Relaxed surfaces of Ti3Mn2Si3 (P63/mcm)

Miller indices refer to the conventional cell with roughly a = 7.2 Å, c = 5.0 Å. A slab's termination, or an adsorbate's site, needn't be the most stable one. Unless it was free, the lattice is the bulk crystal's, which may come from another functional.

A (0001) slab (12 Mn, 18 Si and 18 Ti atoms, net moment 20.5 μB), relaxed in r2SCAN:
48
Lattice="7.1835 0 0 -3.5917 6.2211 0 0 0 29.3406" pbc="T T F"
Mn 0 4.147 7.332
Si -1.451 2.533 8.528
Si 2.123 3.698 8.528
Si -0.672 6.211 8.528
Ti 0.856 1.506 8.663
Ti -2.716 4.727 8.663
Ti 1.86 6.21 8.663
Mn 3.592 2.074 9.634
Mn 0 4.147 9.867
Si 4.271 0.007 11.016
Ti -0.865 1.503 10.979
Si 1.463 2.519 11.016
Si 5.042 3.695 11.016
Ti 2.723 4.721 10.979
Ti -1.858 6.219 10.979
Mn 3.592 2.074 12.189
Mn 0 4.147 12.263
Si 2.912 0.001 13.447
Ti 5.46 0 13.445
Ti 0.862 1.493 13.445
Si 5.727 2.521 13.447
Si 2.137 3.699 13.447
Ti -2.73 4.728 13.445
Mn 3.592 2.074 14.638
Mn 0 4.147 14.703
Ti 1.724 0 15.896
Ti -0.862 1.493 15.896
Si 1.455 2.522 15.894
Si -2.135 3.7 15.894
Ti 2.73 4.728 15.896
Si 0.68 6.22 15.894
Mn 3.592 2.074 17.077
Mn 0 4.147 17.152
Si -1.45 2.526 18.325
Si 2.129 3.702 18.325
Si -0.679 6.214 18.325
Ti 5.45 0.002 18.362
Ti 0.869 1.5 18.362
Ti 4.456 4.718 18.362
Mn 3.592 2.074 19.474
Mn 0 4.147 19.707
Ti 1.732 0.011 20.678
Ti 6.308 1.494 20.678
Ti 2.735 4.715 20.678
Si 4.264 0.01 20.812
Si 1.469 2.523 20.812
Si 5.042 3.688 20.812
Mn 3.592 2.074 22.009

A (0001) slab (12 Mn, 18 Si and 18 Ti atoms, net moment 22 μB), relaxed in r2SCAN with the first 16 atoms held:
48
Lattice="7.1835 0 0 -3.5917 6.2211 0 0 0 28.1205" pbc="T T F"
Mn 3.592 2.074 12.23
Mn 0 4.147 12.23
Si 2.907 0 13.45
Ti 5.452 0 13.45
Ti 0.866 1.499 13.45
Si -1.453 2.517 13.45
Si 2.138 3.704 13.45
Ti -2.726 4.722 13.45
Mn 3.592 2.074 14.67
Mn 0 4.147 14.67
Ti 1.731 0 15.89
Si 4.277 0 15.89
Ti -0.866 1.499 15.89
Si 1.453 2.517 15.89
Si -2.138 3.704 15.89
Ti 2.726 4.722 15.89
Mn 3.592 2.074 7.264
Mn 0 4.147 7.264
Si 2.912 0 8.491
Si -1.456 2.522 8.491
Si 2.135 3.699 8.491
Ti 5.438 0 8.649
Ti 0.873 1.512 8.649
Ti -2.719 4.709 8.649
Mn 3.592 2.074 9.791
Mn 0 4.147 9.791
Ti 1.74 0 10.972
Si 4.272 0 11.017
Ti -0.87 1.507 10.972
Si 1.456 2.522 11.017
Si -2.136 3.699 11.017
Ti 2.722 4.714 10.972
Mn 3.592 2.074 17.117
Mn 0 4.147 17.117
Si 2.927 0 18.345
Ti 5.468 0 18.313
Ti 0.858 1.486 18.313
Si -1.463 2.535 18.345
Si 2.128 3.686 18.345
Ti -2.734 4.736 18.313
Mn 3.592 2.074 19.64
Mn 0 4.147 19.64
Ti 1.689 0 20.679
Si 4.268 0 20.721
Ti -0.845 1.463 20.679
Si 1.458 2.525 20.721
Si -2.134 3.696 20.721
Ti 2.747 4.758 20.679

A (10-10) slab (8 Mn, 12 Si and 12 Ti atoms, net moment 18.7 μB), relaxed in r2SCAN with the first 12 atoms held:
32
Lattice="4.8802 0 0 0 7.1835 0 0 0 25.6429" pbc="T T F"
Si 1.22 2.138 11.054
Si 3.66 5.045 11.054
Mn 0 0 11.497
Mn 2.44 0 11.497
Ti 3.66 2.726 12.072
Ti 1.22 4.457 12.072
Si 3.66 0.685 13.571
Ti 1.22 1.861 13.571
Ti 3.66 5.323 13.571
Si 1.22 6.499 13.571
Ti 3.66 2.726 15.07
Ti 1.22 4.457 15.07
Ti 3.66 1.673 7.417
Si 1.22 2.976 7.354
Si 3.66 4.207 7.354
Ti 1.22 5.51 7.417
Ti 1.22 0.872 8.815
Ti 3.66 6.311 8.815
Mn 0 3.592 9.465
Mn 2.44 3.592 9.465
Si 3.66 1.442 9.87
Si 1.22 5.741 9.87
Mn 0 0 15.656
Mn 2.44 0 15.656
Si 1.22 2.109 16.064
Si 3.66 5.075 16.064
Si 3.66 1.465 17.421
Si 1.22 5.719 17.421
Mn 0 3.592 17.57
Mn 2.44 3.592 17.57
Ti 1.22 0.863 18.247
Ti 3.66 6.321 18.247

A (11-22) slab (24 Mn, 36 Si and 36 Ti atoms, net moment 47.1 μB), relaxed in r2SCAN:
96
Lattice="8.6844 0 0 0 12.4421 0 0 0 26.0406" pbc="T T F"
Si 0.462 0 7.387
Ti 4.679 1.438 7.567
Ti 4.679 11.004 7.567
Si 8.349 3.729 7.744
Si 8.349 8.713 7.744
Mn 1.491 2.127 7.918
Mn 5.898 4.098 7.91
Mn 5.898 8.344 7.91
Mn 1.491 10.315 7.918
Ti 8.197 6.221 8.028
Si 3.461 3.645 8.074
Si 3.461 8.797 8.074
Ti 3.685 6.221 8.233
Si 2.757 0 8.415
Ti 7.386 1.484 8.512
Ti 7.386 10.958 8.512
Si 6.06 6.221 9.321
Ti 1.528 4.715 9.38
Ti 1.528 7.727 9.38
Si 5.452 2.489 9.821
Si 5.452 9.953 9.821
Ti 5.151 0 9.942
Mn 2.976 2.032 9.979
Mn 7.292 4.158 10.019
Mn 7.292 8.284 10.019
Mn 2.976 10.41 9.979
Ti 0.763 0 10.072
Si 0.511 2.531 10.213
Si 0.511 9.911 10.213
Ti 4.371 4.673 10.472
Ti 4.371 7.769 10.472
Si 8.584 6.221 10.622
Si 3.094 0 11.433
Ti 7.286 1.483 11.504
Ti 7.286 10.959 11.504
Si 2.432 3.7 11.771
Si 2.432 8.742 11.771
Ti 2.247 6.221 11.908
Mn 4.32 2.072 12.019
Mn 8.677 4.151 12.01
Ti 6.442 6.221 12.027
Mn 8.677 8.291 12.01
Mn 4.32 10.37 12.019
Si 6.226 3.692 12.201
Si 6.226 8.75 12.201
Ti 1.416 1.514 12.557
Ti 1.416 10.929 12.557
Si 5.576 0 12.653
Si 0.137 6.221 13.388
Ti 4.297 4.707 13.484
Ti 4.297 7.735 13.484
Si 8.171 2.529 13.839
Si 8.171 9.913 13.839
Ti 7.956 0 14.014
Mn 5.721 2.07 14.03
Mn 1.393 4.149 14.021
Mn 1.393 8.293 14.021
Mn 5.721 10.372 14.03
Ti 3.467 0 14.133
Si 3.282 2.521 14.27
Si 3.282 9.921 14.27
Ti 7.112 4.738 14.537
Ti 7.112 7.704 14.537
Si 2.62 6.221 14.608
Si 5.814 0 15.419
Ti 1.342 1.548 15.568
Ti 1.342 10.894 15.568
Si 5.202 3.69 15.828
Si 5.202 8.752 15.828
Mn 7.106 2.063 16.022
Ti 4.95 6.221 15.968
Mn 7.106 10.379 16.022
Mn 2.737 4.189 16.062
Ti 0.563 6.221 16.098
Mn 2.737 8.253 16.062
Si 0.261 3.732 16.219
Si 0.261 8.71 16.219
Si 8.338 0 16.72
Ti 4.185 1.506 16.66
Ti 4.185 10.936 16.66
Ti 7.012 4.737 17.529
Ti 7.012 7.705 17.529
Si 2.957 6.221 17.626
Ti 2.029 0 17.808
Ti 6.201 0 18.013
Si 2.252 2.576 17.966
Si 2.252 9.866 17.966
Mn 8.5 2.123 18.131
Mn 4.222 4.094 18.122
Mn 4.222 8.348 18.122
Mn 8.5 10.32 18.131
Si 6.049 2.492 18.297
Si 6.049 9.95 18.297
Ti 1.035 4.783 18.474
Ti 1.035 7.659 18.474
Si 5.251 6.221 18.653

A (10-11) slab (12 Mn, 18 Si and 18 Ti atoms, net moment 23.7 μB), relaxed in r2SCAN:
48
Lattice="7.1835 0 0 3.5917 7.9068 0 0 0 26.2883" pbc="T T F"
Ti 2.733 1.577 7.468
Si 5.043 0.701 7.954
Mn 7.274 6.478 7.969
Si 6.547 4.119 8.31
Ti 1.909 4.17 8.463
Mn 7.21 1.742 8.575
Si 5.075 7.686 8.698
Ti 4.429 2.938 9.198
Ti 9.881 6.855 9.376
Si 2.143 2.151 9.936
Mn 3.594 0.114 9.97
Ti 5.306 5.613 10.154
Si 7.858 5.644 10.299
Si 5.712 1.264 10.621
Mn 7.214 3.246 10.6
Ti 2.728 4.48 11.187
Ti 0.838 0.408 11.269
Si 5.049 3.652 11.755
Mn 3.601 1.619 11.875
Si 6.488 7.12 12.15
Ti 9.031 7.182 12.197
Mn 7.169 4.749 12.511
Si 1.464 2.724 12.55
Ti 4.466 5.936 13.102
Ti 6.309 1.971 13.187
Si 9.311 5.183 13.738
Mn 3.606 3.158 13.777
Ti 1.744 0.725 14.091
Si 4.287 0.786 14.139
Mn 7.174 6.288 14.413
Si 5.726 4.255 14.534
Ti 9.937 7.499 15.019
Ti 8.047 3.427 15.101
Mn 3.561 4.661 15.688
Si 5.063 6.643 15.667
Si 2.917 2.262 15.989
Ti 5.469 2.294 16.135
Mn 7.181 7.793 16.318
Si 8.633 5.755 16.353
Ti 0.895 1.051 16.913
Ti 6.346 4.968 17.09
Si 5.701 0.221 17.591
Mn 3.565 6.165 17.713
Ti 8.866 3.737 17.825
Si 4.228 3.788 17.978
Mn 3.501 1.429 18.32
Si 5.732 7.206 18.334
Ti 8.042 6.33 18.82

A (10-12) slab (20 Mn, 30 Si and 30 Ti atoms, net moment 45.5 μB), relaxed in r2SCAN:
80
Lattice="7.1835 0 0 0 13.365 0 0 0 25.6249" pbc="T T F"
Si 1.468 1.092 7.396
Si 2.123 7.774 7.396
Mn 7.091 2.917 7.811
Mn 3.684 9.6 7.811
Ti 6.371 0.104 7.87
Ti 4.404 6.786 7.87
Si 6.476 5.3 8.174
Si 4.299 11.983 8.174
Ti 1.865 5.433 8.356
Ti 1.726 12.115 8.356
Mn 3.594 0.934 8.584
Mn 7.181 7.617 8.584
Ti 4.444 3.995 8.848
Ti 6.331 10.677 8.848
Si 2.151 2.962 9.01
Si 1.44 9.645 9.01
Si 5.69 1.916 9.62
Si 5.085 8.598 9.62
Ti 0.857 0.978 10.019
Ti 2.735 7.66 10.019
Mn 0.03 3.875 10.171
Mn 3.561 10.558 10.171
Ti 5.352 6.22 10.513
Ti 5.423 12.902 10.513
Si 0.709 6.246 10.589
Si 2.883 12.928 10.589
Mn 3.568 1.938 10.904
Mn 0.024 8.62 10.904
Ti 2.736 4.811 11.044
Ti 0.855 11.493 11.044
Si 5.052 3.889 11.455
Si 5.723 10.571 11.455
Si 1.448 2.802 11.925
Si 2.144 9.484 11.925
Ti 6.304 1.841 12.275
Ti 4.472 8.524 12.275
Mn 0.001 4.752 12.45
Mn 3.591 11.435 12.45
Ti 1.709 0.445 12.812
Si 4.251 0.445 12.812
Ti 1.883 7.128 12.812
Si 6.524 7.128 12.812
Mn 3.591 2.821 13.174
Mn 0.001 9.504 13.174
Ti 4.472 5.732 13.35
Ti 6.304 12.415 13.35
Si 2.144 4.772 13.7
Si 1.448 11.454 13.7
Si 5.723 3.684 14.17
Si 5.052 10.367 14.17
Ti 0.855 2.762 14.581
Ti 2.736 9.445 14.581
Mn 0.024 5.636 14.721
Mn 3.568 12.318 14.721
Si 2.883 1.328 15.036
Si 0.709 8.01 15.036
Ti 5.423 1.354 15.112
Ti 5.352 8.036 15.112
Mn 3.561 3.698 15.454
Mn 0.03 10.381 15.454
Ti 2.735 6.596 15.606
Ti 0.857 13.278 15.606
Si 5.085 5.658 16.005
Si 5.69 12.34 16.005
Si 1.44 4.611 16.615
Si 2.151 11.294 16.615
Ti 6.331 3.579 16.777
Ti 4.444 10.261 16.777
Mn 7.181 6.639 17.041
Mn 3.594 13.322 17.041
Ti 1.726 2.141 17.269
Ti 1.865 8.823 17.269
Si 4.299 2.273 17.451
Si 6.476 8.956 17.451
Ti 6.371 0.787 17.755
Mn 3.684 4.656 17.814
Ti 4.404 7.47 17.755
Mn 7.091 11.339 17.814
Si 2.123 6.481 18.229
Si 1.468 13.164 18.229

A (21-30) slab (20 Mn, 30 Si and 30 Ti atoms, net moment 39.4 μB), relaxed in r2SCAN:
80
Lattice="4.8802 0 0 0 19.0057 0 0 0 25.5601" pbc="T T F"
Si 3.66 2.4 7.321
Si 3.66 5.963 7.488
Ti 3.66 13.866 7.553
Mn 2.458 8.111 7.829
Mn 4.862 8.111 7.829
Ti 3.66 18.867 7.776
Si 1.22 15.044 7.862
Ti 1.22 1.678 7.971
Ti 3.66 11.006 8.055
Si 3.66 16.286 8.264
Si 1.22 10.131 8.502
Mn 2.455 4.087 8.601
Mn 4.866 4.087 8.601
Si 1.22 6.167 8.612
Ti 1.22 12.643 8.633
Ti 1.22 17.449 8.68
Si 3.66 9.059 9.726
Ti 3.66 1.65 9.833
Si 3.66 12.811 9.777
Ti 3.66 6.5 10.04
Mn 2.442 14.956 10.056
Mn 4.878 14.956 10.056
Si 1.22 2.762 10.252
Ti 1.22 8.212 10.36
Ti 3.66 17.7 10.381
Si 3.66 4.05 10.719
Mn 0.004 10.887 10.8
Mn 2.436 10.887 10.8
Ti 1.22 0.334 10.883
Ti 1.22 5.181 11.037
Si 1.22 13.041 11.109
Si 1.22 16.835 11.118
Si 3.66 0.559 12.12
Si 3.66 15.775 12.052
Ti 3.66 8.429 12.179
Ti 3.66 13.254 12.303
Mn 0 2.711 12.418
Mn 2.44 2.711 12.418
Si 1.22 9.537 12.54
Ti 3.66 5.442 12.788
Ti 1.22 14.921 12.772
Si 3.66 10.826 13.02
Mn 0 17.652 13.142
Mn 2.44 17.652 13.142
Ti 1.22 7.109 13.257
Si 1.22 0.799 13.44
Ti 1.22 11.935 13.381
Si 1.22 4.588 13.508
Si 3.66 3.528 14.442
Si 3.66 7.322 14.451
Ti 3.66 15.183 14.523
Ti 3.66 1.024 14.677
Mn 2.444 9.476 14.76
Mn 4.876 9.476 14.76
Si 1.22 16.313 14.841
Ti 1.22 2.664 15.18
Ti 3.66 12.152 15.2
Si 3.66 17.601 15.308
Mn 0.002 5.407 15.505
Mn 2.438 5.407 15.505
Ti 1.22 13.863 15.52
Ti 1.22 18.713 15.727
Si 1.22 7.552 15.783
Si 1.22 11.304 15.834
Ti 3.66 2.915 16.881
Ti 3.66 7.72 16.927
Si 3.66 14.196 16.948
Mn 0.015 16.276 16.959
Mn 2.425 16.276 16.959
Si 3.66 10.233 17.058
Si 1.22 4.077 17.296
Ti 1.22 9.357 17.505
Ti 3.66 18.685 17.589
Si 3.66 5.319 17.698
Mn 0.018 12.252 17.732
Mn 2.422 12.252 17.732
Ti 1.22 1.496 17.784
Ti 1.22 6.498 18.007
Si 1.22 14.4 18.072
Si 1.22 17.963 18.239
